Relaxed structures: Cmcm Ta3N5(110) on R-3m NaN3(01-12)

1 cell of Ta3N5(110) on 3 of NaN3(01-12), with [1-10] along [01-1-1]; the film is strained by +3.7% and +0.1% in the plane and −1.4% along its normal. The learned potential PET-MAD placed the film on the substrate, for up to three pairs of terminations. DFT then relaxed up to 6 Å on each side of the interface, with the rest of the substrate held and the rest of the film rigid, and the same atoms of each slab alone.

The interface (133 N, 21 Na and 42 Ta atoms), relaxed in r2SCAN+rVV10:
196
Lattice="0 5.4821 0 -10.6544 0 0 0 0 57.6" pbc="T T F"
N -8.893 2.361 7.192
N -5.342 2.361 7.192
N -1.79 2.361 7.192
N -8.888 1.232 7.484
N -5.337 1.232 7.484
N -1.785 1.232 7.484
Na -7.113 3.949 7.527
Na -3.562 3.949 7.527
Na -0.01 3.949 7.527
N -8.884 0.092 7.779
N -5.333 0.092 7.779
N -1.782 0.092 7.779
N -7.114 3.57 9.967
N -3.562 3.57 9.967
N -0.011 3.57 9.967
Na -8.883 5.209 10.302
Na -5.331 5.209 10.302
Na -1.78 5.209 10.302
N -7.107 2.465 10.351
N -3.556 2.465 10.351
N -0.004 2.465 10.351
N -10.652 1.359 10.738
N -7.1 1.359 10.738
N -3.549 1.359 10.738
N -8.879 4.715 12.743
N -5.327 4.715 12.743
N -1.776 4.715 12.743
Na -7.103 0.881 13.184
Na -3.551 0.881 13.184
Na 0 0.881 13.184
N -8.879 3.622 13.184
N -5.327 3.622 13.184
N -1.776 3.622 13.184
N -8.879 2.528 13.625
N -5.327 2.528 13.625
N -1.776 2.528 13.625
N -7.103 0.383 15.595
N -3.551 0.383 15.595
N 0 0.383 15.595
Na -8.879 2.031 16.036
Na -5.327 2.031 16.036
Na -1.776 2.031 16.036
N -7.103 4.772 16.036
N -3.551 4.772 16.036
N 0 4.772 16.036
N -7.103 3.679 16.477
N -3.551 3.679 16.477
N 0 3.679 16.477
N -8.879 1.534 18.448
N -5.327 1.534 18.448
N -1.776 1.534 18.448
N -8.879 0.44 18.889
N -5.327 0.44 18.889
N -1.776 0.44 18.889
Na -7.103 3.181 18.889
Na -3.551 3.181 18.889
Na 0 3.181 18.889
N -8.879 4.829 19.33
N -5.327 4.829 19.33
N -1.776 4.829 19.33
N -7.125 2.677 21.319
N -3.529 2.677 21.319
N 0 2.682 21.288
N -7.113 1.583 21.744
N -3.541 1.583 21.744
N 0 1.624 21.798
Na -5.327 4.307 21.751
Na -8.913 4.353 21.753
Na -1.741 4.353 21.753
N -7.102 0.489 22.168
N -3.552 0.489 22.168
N 0 0.567 22.308
N -8.98 3.829 24.143
N -1.673 3.829 24.143
N -5.327 3.649 24.153
Na -7.124 5.365 24.55
N -5.326 2.575 24.61
Na -3.529 5.365 24.551
N -8.874 2.788 24.654
N -1.78 2.788 24.654
Na 0 0.053 24.834
N -5.326 1.481 25.043
N -8.766 1.725 25.151
N -1.889 1.726 25.151
N -7.162 5.361 26.842
N -3.491 5.361 26.845
N -0.001 0.546 27.165
Ta -5.325 0.784 27.359
Ta -8.62 1.302 27.485
Ta -2.03 1.301 27.486
N -6.718 2.282 27.754
N -3.938 2.282 27.756
N -9.223 3.197 27.971
N -1.431 3.196 27.974
Ta -7.384 3.977 28.327
Ta -3.271 3.976 28.33
Ta 0 4.556 28.549
N -5.328 5.04 28.829
N -8.774 0.22 29.041
N -1.879 0.219 29.042
N -7.194 3.877 30.373
N -3.462 3.88 30.377
N -10.652 4.55 30.622
Ta -5.328 4.939 30.832
Ta -8.609 0.036 31.038
Ta -2.048 0.038 31.039
N -6.744 0.862 31.354
N -3.914 0.863 31.354
N -9.239 1.776 31.661
N -1.42 1.78 31.663
Ta -7.366 2.605 31.947
Ta -3.294 2.602 31.953
Ta 0 3.2 32.172
N -5.33 3.571 32.314
N -8.793 4.243 32.569
N -1.854 4.254 32.569
N -7.186 2.501 33.956
N -3.475 2.499 33.96
N -0.001 3.179 34.213
Ta -5.336 3.549 34.355
Ta -8.62 4.143 34.578
Ta -2.042 4.149 34.574
N -6.737 4.977 34.878
N -3.908 4.983 34.868
N -9.242 0.397 35.222
N -1.419 0.398 35.229
Ta -7.366 1.232 35.52
Ta -3.294 1.229 35.526
Ta 0 1.827 35.745
N -5.33 2.198 35.887
N -8.793 2.871 36.142
N -1.854 2.881 36.142
N -7.186 1.128 37.529
N -3.475 1.126 37.532
N -0.001 1.806 37.786
Ta -5.336 2.176 37.928
Ta -2.042 2.777 38.147
Ta -8.62 2.77 38.151
N -3.908 3.61 38.441
N -6.737 3.604 38.451
N -9.242 4.506 38.795
N -1.419 4.507 38.802
Ta -7.366 5.342 39.093
Ta -3.294 5.338 39.099
Ta 0 0.455 39.318
N -5.33 0.826 39.46
N -8.793 1.498 39.714
N -1.854 1.509 39.715
N -7.186 5.237 41.102
N -3.475 5.236 41.105
N -0.001 0.433 41.359
Ta -5.336 0.803 41.501
Ta -8.62 1.397 41.723
Ta -2.042 1.404 41.72
N -6.737 2.232 42.024
N -3.908 2.237 42.014
N -9.242 3.134 42.367
N -1.419 3.135 42.375
Ta -7.366 3.969 42.665
Ta -3.294 3.966 42.671
Ta 0 4.564 42.891
N -5.33 4.935 43.032
N -8.793 0.125 43.287
N -1.854 0.136 43.288
N -7.186 3.865 44.674
N -3.475 3.863 44.678
N -0.001 4.543 44.932
Ta -5.336 4.912 45.074
Ta -8.62 0.025 45.296
Ta -2.042 0.031 45.293
N -6.737 0.859 45.597
N -3.908 0.865 45.587
N -9.24 1.773 45.86
N -1.411 1.776 45.861
Ta -7.376 2.602 46.203
Ta -3.273 2.605 46.203
Ta -0.001 3.196 46.416
N -5.335 3.588 46.639
N -8.795 4.229 46.88
N -1.859 4.232 46.877
N -7.212 2.348 48.183
N -3.449 2.355 48.182
N -0.003 3.029 48.428
Ta -5.33 3.554 48.728
Ta -8.618 4.105 48.978
Ta -2.039 4.109 48.975
N -6.754 4.864 49.27
N -3.9 4.87 49.264
N -9.298 0.279 49.562
N -1.356 0.282 49.561
Ta -7.331 1.344 49.733
Ta -3.332 1.347 49.731
Ta -0.005 1.822 49.876
N -5.329 1.972 50.103
N -8.799 2.649 50.416
N -1.86 2.654 50.415

The strained slab of Cmcm Ta3N5(110) alone (70 N and 42 Ta atoms), relaxed in r2SCAN+rVV10:
112
Lattice="0 5.4821 0 -10.6544 0 0 0 0 38.4" pbc="T T F"
N -7.182 5.426 7.403
N -3.475 5.426 7.405
N -0.002 0.608 7.753
Ta -5.329 0.758 7.942
Ta -8.646 1.26 8.096
Ta -2.012 1.26 8.097
N -6.694 2.305 8.301
N -3.966 2.305 8.304
N -9.224 3.215 8.562
N -1.434 3.214 8.564
Ta -7.385 3.964 8.863
Ta -3.274 3.964 8.866
Ta -0.002 4.535 9.11
N -5.33 5.063 9.406
N -8.762 0.247 9.643
N -1.894 0.246 9.644
N -7.19 3.861 10.937
N -3.47 3.863 10.941
N 0 4.524 11.183
Ta -5.33 4.917 11.408
Ta -8.597 0.025 11.629
Ta -2.064 0.026 11.629
N -6.743 0.845 11.947
N -3.92 0.846 11.947
N -9.239 1.761 12.247
N -1.424 1.765 12.249
Ta -7.368 2.591 12.522
Ta -3.296 2.588 12.528
Ta -0.002 3.186 12.748
N -5.332 3.557 12.889
N -8.795 4.229 13.144
N -1.856 4.24 13.144
N -7.188 2.487 14.531
N -3.477 2.485 14.535
N -0.003 3.165 14.788
Ta -5.338 3.535 14.93
Ta -2.044 4.136 15.149
Ta -8.622 4.129 15.153
N -3.91 4.969 15.444
N -6.739 4.963 15.453
N -9.244 0.383 15.797
N -1.421 0.384 15.804
Ta -7.368 1.218 16.095
Ta -3.296 1.215 16.101
Ta -0.002 1.814 16.32
N -5.332 2.184 16.462
N -8.795 2.857 16.717
N -1.856 2.867 16.717
N -7.188 1.114 18.104
N -3.477 1.112 18.108
N -0.003 1.792 18.361
Ta -5.338 2.162 18.503
Ta -8.622 2.756 18.726
Ta -2.044 2.763 18.722
N -6.739 3.591 19.026
N -3.91 3.596 19.016
N -9.244 4.492 19.37
N -1.421 4.493 19.377
Ta -7.368 5.328 19.668
Ta -3.296 5.324 19.674
Ta -0.002 0.441 19.893
N -5.332 0.812 20.035
N -8.795 1.484 20.29
N -1.856 1.495 20.29
N -7.188 5.224 21.677
N -3.477 5.222 21.68
N -0.003 0.419 21.934
Ta -5.338 0.789 22.076
Ta -8.622 1.383 22.298
Ta -2.044 1.39 22.295
N -6.739 2.218 22.599
N -3.91 2.223 22.589
N -9.244 3.12 22.942
N -1.421 3.121 22.95
Ta -7.368 3.955 23.241
Ta -3.296 3.952 23.246
Ta -0.002 4.55 23.466
N -5.332 4.921 23.607
N -8.795 0.111 23.862
N -1.856 0.122 23.863
N -7.188 3.851 25.249
N -3.477 3.849 25.253
N -0.003 4.529 25.507
Ta -5.338 4.899 25.649
Ta -8.622 0.011 25.871
Ta -2.044 0.017 25.868
N -6.739 0.845 26.172
N -3.91 0.851 26.162
N -9.242 1.759 26.435
N -1.413 1.763 26.436
Ta -7.378 2.588 26.778
Ta -3.275 2.591 26.778
Ta -0.003 3.182 26.991
N -5.337 3.575 27.214
N -8.797 4.215 27.455
N -1.861 4.218 27.453
N -7.214 2.334 28.758
N -3.451 2.341 28.758
N -0.005 3.015 29.003
Ta -5.332 3.54 29.303
Ta -8.62 4.091 29.553
Ta -2.041 4.095 29.55
N -6.756 4.851 29.845
N -3.902 4.856 29.839
N -9.3 0.265 30.137
N -1.358 0.268 30.136
Ta -7.333 1.33 30.308
Ta -3.334 1.333 30.306
Ta -0.007 1.808 30.451
N -5.331 1.958 30.678
N -8.801 2.635 30.991
N -1.862 2.64 30.99
